Relaxed structures from a DFT study of these cases:
- an O vacancy near the interface of amorphous HfO2 on amorphous InGa3Zn2O8
- an O vacancy with added F near the interface of amorphous HfO2 on amorphous InGa3Zn2O8

They can include metastable forms and reference structures, such as a clean host or a free molecule. Learned potentials proposed many of the starting structures, and made any amorphous part.

A periodic cell (FGa30Hf40In10O159Zn20, charge +1), relaxed in HSE06:
260
Lattice="11 0 0 0 11 0 0 0 25.96" pbc="T T T"
O 6.283 8.394 0.012
Ga 0.854 4.862 0.178
O 0.625 1.344 0.378
Ga 1.803 9.358 0.552
O 4.506 5.753 0.725
O 4.277 10.985 0.662
O 0.527 8.056 0.822
O 10.264 5.848 0.945
O 3.44 8.459 0.911
Zn 4.752 1.891 0.98
In 9.746 2.427 1.094
O 7.701 9.963 1.315
Zn 7.28 0.85 1.702
O 1.82 5.502 1.671
O 7.18 5.853 1.707
Zn 7.072 7.962 1.787
In 9.772 9.811 1.838
O 1.022 10.362 1.937
Ga 1.396 1.28 2.128
O 6.21 2.609 2.133
Zn 5.698 4.576 2.07
Ga 4.485 9.76 2.09
O 3.144 2.016 2.181
Ga 0.505 6.767 2.265
O 9.025 7.784 2.344
O 0.591 3.011 2.399
In 3.458 6.753 2.449
O 9.341 0.856 2.479
O 8.906 3.721 2.535
Ga 8.898 5.606 2.519
Zn 2.61 3.833 2.698
O 5.207 8.059 2.868
O 5.764 0.031 2.978
O 1.712 7.839 3.155
O 4.225 4.89 3.367
O 10.592 5.78 3.548
O 3.327 10.153 3.469
Zn 7.55 2.88 3.589
Zn 4.046 0.994 3.685
Ga 1.494 9.645 3.725
Ga 0.159 4.054 3.887
O 10.3 9.623 3.985
O 1.163 0.722 4.079
O 8.186 6.037 4.29
Ga 6.741 10.603 4.448
In 10.083 0.772 4.508
In 9.059 7.935 4.491
O 1.893 4.261 4.574
Ga 5.45 7.832 4.712
O 7.094 8.842 4.676
O 3.471 6.866 4.88
O 8.025 0.895 4.951
O 10.247 2.932 5.024
O 6.622 3.541 5.083
Ga 3.466 5.022 5.162
O 3.693 1.909 5.279
Ga 7.226 5.169 5.541
O 1.621 9.3 5.596
O 5.892 6.394 5.725
O 5.862 0.167 5.968
In 1.923 1.162 6.006
Zn 5.084 2.861 6.135
Ga 2.764 8.008 6.103
O 4.58 8.632 6.356
O 9.732 7.873 6.457
O 10.802 0.287 6.585
Ga 7.427 1.017 6.748
Zn 0.015 9.294 6.7
Ga 10.494 3.347 6.787
O 4.096 4.479 6.844
Ga 4.748 10.313 7.113
O 1.108 2.6 7.275
O 10.519 5.101 7.255
O 7.922 5.173 7.279
Zn 5.657 7.166 7.435
O 3.05 10.965 7.42
O 6.331 2.274 7.54
O 9.128 2.297 7.57
Ga 9.117 6.588 7.618
O 2.086 7.393 7.699
O 8.299 10.713 7.799
Ga 9.887 0.624 8.204
Zn 0.937 5.872 8.151
O 7.397 7.596 8.257
In 7.729 3.555 8.614
O 5.787 10.344 8.614
O 0.462 9.746 8.685
Ga 4.222 4.582 8.771
O 4.57 6.545 8.939
Ga 7.464 9.36 8.876
Ga 2.241 10.264 8.926
Zn 1.829 2.469 8.978
Zn 5.508 1.417 9.142
O 3.804 2.79 9.19
O 10.228 6.863 9.193
Ga 2.862 7.322 9.438
O 2.343 5.369 9.492
O 3.506 9.101 9.597
O 6.068 4.525 9.662
O 2.043 0.702 10.024
O 9.881 0.923 10.041
O 7.209 1.978 9.995
Ga 10.768 8.652 10.035
O 8.98 9.248 10.135
In 6.343 6.569 10.242
O 8.864 4.144 10.441
O 6.455 8.783 10.517
O 0.881 3.008 10.589
O 1.392 7.776 10.629
Ga 9.592 5.843 10.653
Ga 4.888 9.814 10.718
O 4.948 0.643 10.824
Ga 8.283 0.918 11.022
Zn 0.49 0.475 11.12
Ga 1.687 4.562 11.12
In 3.43 1.912 11.233
O 8.177 6.801 11.194
Zn 7.068 3.485 11.354
O 3.416 3.997 11.608
O 0.062 5.339 11.641
Ga 8.003 8.757 11.695
O 5.162 6.605 11.933
O 0.152 9.601 11.856
In 10.149 3.121 12.007
O 7.789 10.651 12.239
O 4.529 9.326 12.433
O 8.161 2.171 12.464
Ga 1.214 8.062 12.51
Ga 4.06 5.364 12.577
O 10.903 1.303 12.796
F 5.965 4.073 12.842
O 2.805 0.929 12.927
O 2.357 6.368 12.897
Zn 5.745 8.018 13.225
O 1.296 3.68 13.252
O 10.698 7.355 13.36
O 7.661 8.199 13.389
Zn 10.362 10.416 13.445
Zn 3.486 10.216 13.676
O 9.736 4.222 13.753
Hf 0.338 5.483 13.826
Hf 7.404 0.805 14.094
Hf 1.514 1.911 14.086
O 2.1 8.652 14.124
O 4.295 5.302 14.42
Zn 8.935 7.368 14.566
O 5.707 2.07 14.675
O 8.935 10.694 14.743
Hf 3.197 7.027 14.846
O 4.952 7.994 15.001
O 0.565 10.888 15.031
Hf 5.704 4.046 15.062
O 8.456 2.14 15.305
O 6.113 10.656 15.275
O 7.348 5.023 15.42
O 1.677 5.685 15.377
O 2.974 2.438 15.482
O 10.092 5.943 15.547
O 3.3 10.597 15.565
O 0.32 2.3 15.704
Hf 9.15 4.077 15.761
Hf 9.939 0.883 16.097
Hf 4.582 1.031 16.11
O 7.941 7.868 16.201
Hf 1.513 9.526 16.206
Hf 6.183 8.902 16.471
O 2.662 7.747 16.666
O 10.966 8.118 16.69
O 5.402 3.988 16.997
Hf 1.8 3.035 17.134
O 10.938 4.16 17.064
Hf 0.652 6.211 17.067
O 10.21 10.411 17.477
O 5.919 1.241 17.609
O 8.423 4.338 17.642
O 5.463 7.22 17.551
Hf 6.851 5.69 17.823
Hf 9.144 8.533 17.754
O 3.484 1.943 17.884
O 9.488 1.86 17.867
O 7.536 9.782 17.875
O 2.178 10.135 17.917
O 2.154 4.872 18.006
O 4.982 9.727 17.983
O 1.028 1.802 18.509
Hf 3.665 8.137 18.486
O 8.221 6.9 18.705
Hf 5.266 2.876 18.801
Hf 10.023 3.684 18.892
O 10.729 5.81 18.901
O 1.642 7.571 19.027
Hf 10.061 0.452 19.243
Hf 6.399 10.977 19.23
Hf 2.659 0.558 19.325
O 6.048 4.819 19.389
O 10.12 8.484 19.554
O 3.813 6.491 19.681
O 6.901 2.135 19.795
Hf 1.753 5.669 19.921
O 4.616 0.975 19.982
O 3.252 9.47 20.117
O 8.359 10.838 20.125
O 8.808 4.556 20.224
O 0.764 10.835 20.171
O 0.692 3.934 20.298
O 9.858 2.115 20.438
O 4.202 3.473 20.438
Hf 9.448 6.527 20.452
Hf 0.945 8.817 20.546
O 6.142 9.791 20.945
O 2.347 1.667 21.124
Hf 4.712 5.357 21.187
Hf 7.591 3.291 21.298
O 0.391 6.822 21.276
O 8.059 7.719 21.331
Hf 0.536 2.333 21.534
O 2.633 5.609 21.741
Hf 8.103 9.659 21.817
Hf 4.366 9.082 21.879
O 10.275 9.508 21.941
Hf 4.198 2.042 22.008
O 6.612 4.934 21.964
O 5.285 7.212 22.011
O 2.278 8.458 22.155
O 9.11 5.71 22.445
O 6.213 2.174 22.509
O 4.214 10.997 22.528
O 8.686 2.838 22.933
O 4.221 3.997 22.9
Hf 7.224 6.699 22.939
O 0.452 3.501 23.13
Hf 1.621 6.785 23.081
O 0.421 0.959 23.229
O 7.197 8.725 23.492
O 8.671 10.77 23.505
Hf 10.664 10.173 23.757
Hf 9.633 4.408 23.879
O 3.151 1.734 24.025
O 0.315 8.22 23.967
O 4.274 8.95 24.019
Hf 7.091 2.217 24.412
O 3.098 6.38 24.403
O 0.3 5.807 24.51
O 5.785 5.984 24.46
Hf 3.912 10.884 24.563
O 6.068 0.326 24.697
Hf 1.253 2.204 24.665
O 8.485 6.573 24.71
Hf 4.128 4.501 24.786
O 8.006 3.947 25.046
O 1.915 10.3 24.959
Hf 7.491 9.965 25.151
O 5.403 3.019 25.402
Hf 10.184 7.372 25.398
Hf 4.627 7.474 25.354
O 10.657 3.51 25.531
O 2.315 3.843 25.463
O 9.599 9.421 25.515
Zn 7.198 5.509 25.8
O 8.205 1.309 25.892

A periodic cell (FGa30Hf40In10O159Zn20, charge +1), relaxed in HSE06:
260
Lattice="11 0 0 0 11 0 0 0 25.96" pbc="T T T"
O 6.301 8.403 0.012
Ga 0.874 4.861 0.184
O 0.631 1.335 0.371
Ga 1.817 9.355 0.556
O 4.514 5.759 0.734
O 4.284 10.993 0.658
O 0.567 8.033 0.807
O 10.28 5.846 0.941
O 3.458 8.469 0.91
Zn 4.761 1.896 0.988
In 9.743 2.441 1.089
O 7.716 9.967 1.323
Zn 7.287 0.858 1.706
O 1.834 5.504 1.678
O 7.192 5.869 1.712
Zn 7.09 7.973 1.786
In 9.785 9.826 1.839
O 1.028 10.362 1.935
Ga 1.399 1.29 2.123
O 6.222 2.622 2.138
Zn 5.713 4.585 2.086
Ga 4.498 9.776 2.088
O 3.149 2.024 2.179
Ga 0.516 6.773 2.265
O 9.051 7.794 2.338
O 0.593 3.021 2.386
O 9.349 0.872 2.472
O 8.909 3.73 2.539
Ga 8.909 5.614 2.524
In 3.466 6.767 2.451
Zn 2.626 3.84 2.699
O 5.217 8.079 2.857
O 5.769 0.053 2.973
O 1.718 7.856 3.148
O 4.232 4.908 3.37
O 10.602 5.789 3.546
O 3.339 10.167 3.467
Zn 7.562 2.878 3.606
Zn 4.042 1.008 3.694
Ga 1.507 9.662 3.724
Ga 0.17 4.065 3.875
O 10.295 9.652 3.987
O 1.174 0.75 4.07
O 8.198 6.061 4.287
Ga 6.749 10.646 4.447
In 10.091 0.801 4.498
In 9.052 7.965 4.481
O 1.9 4.26 4.571
Ga 5.446 7.881 4.699
O 7.096 8.883 4.668
O 8.028 0.953 4.933
O 3.463 6.889 4.875
O 10.249 2.962 5.022
O 6.616 3.576 5.077
Ga 3.461 5.05 5.157
O 3.693 1.945 5.278
Ga 7.217 5.206 5.529
O 1.611 9.312 5.583
O 5.894 6.442 5.703
O 5.875 0.219 5.961
In 1.909 1.243 6.01
Zn 5.077 2.906 6.137
Ga 2.749 8.023 6.101
O 4.565 8.682 6.326
O 9.718 7.911 6.445
O 10.809 0.34 6.557
Ga 7.451 1.078 6.745
Zn 0 9.337 6.663
Ga 10.465 3.393 6.784
O 4.097 4.531 6.836
Ga 4.729 10.369 7.082
O 1.073 2.653 7.299
O 10.521 5.139 7.283
O 7.918 5.211 7.264
O 3.029 0.008 7.39
Zn 5.638 7.228 7.4
O 6.328 2.318 7.537
O 9.113 2.321 7.562
Ga 9.125 6.614 7.597
O 2.058 7.421 7.692
O 8.314 10.763 7.791
Ga 9.925 0.642 8.209
Zn 0.917 5.907 8.24
O 7.378 7.644 8.24
In 7.712 3.597 8.607
O 5.773 10.388 8.58
O 0.401 9.832 8.65
Ga 4.216 4.656 8.767
Ga 7.44 9.419 8.845
O 4.561 6.615 8.903
Ga 2.198 10.341 8.898
Zn 1.75 2.658 9.019
Zn 5.505 1.469 9.127
O 3.771 2.874 9.143
O 10.194 6.916 9.184
Ga 2.843 7.386 9.427
O 2.352 5.47 9.578
O 3.46 9.169 9.572
O 6.055 4.584 9.659
O 1.964 0.782 9.977
O 7.211 2.005 9.996
Ga 10.718 8.721 10.001
O 9.928 1.005 10.051
O 8.938 9.332 10.114
In 6.365 6.647 10.154
O 8.864 4.173 10.396
O 6.42 8.842 10.487
Ga 9.554 5.88 10.637
O 1.331 7.856 10.577
O 1.067 3.161 10.739
Ga 4.856 9.877 10.679
O 4.871 0.698 10.761
Ga 8.313 0.938 10.991
In 3.36 2.005 11.136
Zn 0.512 0.505 11.187
O 8.161 6.867 11.171
Zn 7.195 3.493 11.36
Ga 1.789 4.82 11.358
O 3.488 4.03 11.669
O 10.962 5.366 11.668
Ga 7.957 8.818 11.672
O 0.092 9.638 11.83
O 5.219 6.643 11.889
In 10.26 3.139 12.037
O 7.728 10.704 12.202
O 4.483 9.375 12.393
O 8.265 2.167 12.454
Ga 4.557 5.149 12.527
Ga 1.142 8.07 12.466
O 2.132 6.353 12.77
O 2.874 1.062 12.893
O 0.041 1.338 12.906
F 5.998 3.92 12.858
Zn 5.702 8.089 13.187
O 1.236 3.788 13.325
O 10.605 7.453 13.392
O 7.607 8.268 13.364
Zn 10.339 10.435 13.441
Zn 3.4 10.284 13.591
O 9.612 4.25 13.726
Hf 0.185 5.545 13.832
O 2.11 8.654 14.032
Hf 7.408 0.851 14.067
Hf 1.723 2.081 14.123
O 4.256 5.277 14.323
Zn 8.975 7.581 14.529
Hf 3.126 6.971 14.69
O 8.85 10.708 14.717
O 5.709 1.938 14.864
O 4.913 7.904 14.95
O 0.308 10.547 15.111
O 6.15 10.508 15.219
O 8.538 2.139 15.288
Hf 5.196 3.809 15.331
O 1.592 5.748 15.306
O 3.051 10.832 15.422
O 3.134 2.894 15.474
O 6.975 4.83 15.546
O 9.973 5.923 15.562
Hf 8.852 4.148 15.672
O 0.657 1.945 15.821
Hf 9.956 0.828 16.088
O 8.002 7.859 16.174
Hf 1.521 9.433 16.175
Hf 4.73 0.573 16.286
Hf 6.186 8.744 16.377
O 2.692 7.701 16.576
O 10.943 8.063 16.772
O 10.926 4.034 16.956
Hf 0.557 6.116 17.018
Hf 1.858 2.976 17.191
O 5.191 4.031 17.255
O 4.759 9.801 17.469
O 9.989 10.384 17.535
O 8.394 4.319 17.645
O 5.472 7.216 17.604
O 6.039 1.201 17.707
Hf 9.085 8.492 17.813
O 3.504 1.782 17.857
O 9.549 1.841 17.865
Hf 6.776 5.587 17.893
O 2.123 10.08 17.909
O 2.105 4.855 17.968
O 7.356 9.613 17.996
Hf 3.638 8.098 18.42
O 1.056 1.754 18.624
O 8.17 6.827 18.725
Hf 10.038 3.65 18.837
Hf 5.258 2.776 18.899
O 10.717 5.762 18.873
O 1.674 7.567 19.055
Hf 10.171 0.471 19.242
Hf 6.562 0.018 19.345
Hf 2.696 0.473 19.341
O 6.115 4.705 19.523
O 3.824 6.406 19.626
O 10.09 8.392 19.592
O 6.962 2.09 19.872
Hf 1.774 5.655 19.896
O 4.671 0.943 20.004
O 3.494 9.444 20.013
O 8.468 10.815 20.149
O 8.835 4.501 20.207
O 0.825 10.734 20.183
O 0.726 3.924 20.274
Hf 9.434 6.461 20.448
O 9.899 2.1 20.453
O 4.159 3.435 20.467
Hf 0.875 8.744 20.566
O 6.227 9.808 20.997
O 2.372 1.6 21.137
Hf 4.71 5.332 21.199
Hf 7.605 3.32 21.331
O 0.383 6.757 21.288
O 8.088 7.687 21.357
Hf 0.582 2.351 21.519
O 2.649 5.6 21.729
Hf 4.419 9.066 21.855
Hf 8.173 9.627 21.854
O 6.598 4.923 22.034
O 5.305 7.199 21.993
O 10.314 9.469 21.974
Hf 4.197 2.022 22.051
O 2.316 8.433 22.077
O 9.093 5.648 22.433
O 6.21 2.174 22.53
O 4.231 10.973 22.53
O 4.213 3.991 22.92
O 8.68 2.831 22.966
Hf 7.241 6.681 22.953
O 0.463 3.499 23.131
Hf 1.655 6.775 23.073
O 0.446 0.957 23.229
O 7.241 8.712 23.514
O 8.722 10.755 23.524
Hf 10.72 10.172 23.785
Hf 9.643 4.4 23.9
O 3.167 1.715 24.03
O 0.368 8.212 23.971
O 4.284 8.929 24.012
Hf 7.095 2.216 24.423
O 3.121 6.376 24.4
O 0.327 5.798 24.503
O 5.806 5.987 24.48
Hf 3.929 10.86 24.561
O 6.082 0.314 24.693
Hf 1.264 2.202 24.664
O 8.526 6.534 24.701
Hf 4.143 4.505 24.803
O 1.917 10.29 24.954
O 8.035 3.924 25.096
Hf 7.522 9.975 25.161
O 5.414 3.018 25.411
Hf 10.219 7.364 25.393
Hf 4.649 7.476 25.365
O 10.682 3.506 25.536
O 2.334 3.836 25.473
O 9.638 9.412 25.53
Zn 7.223 5.501 25.811
O 8.212 1.284 25.891
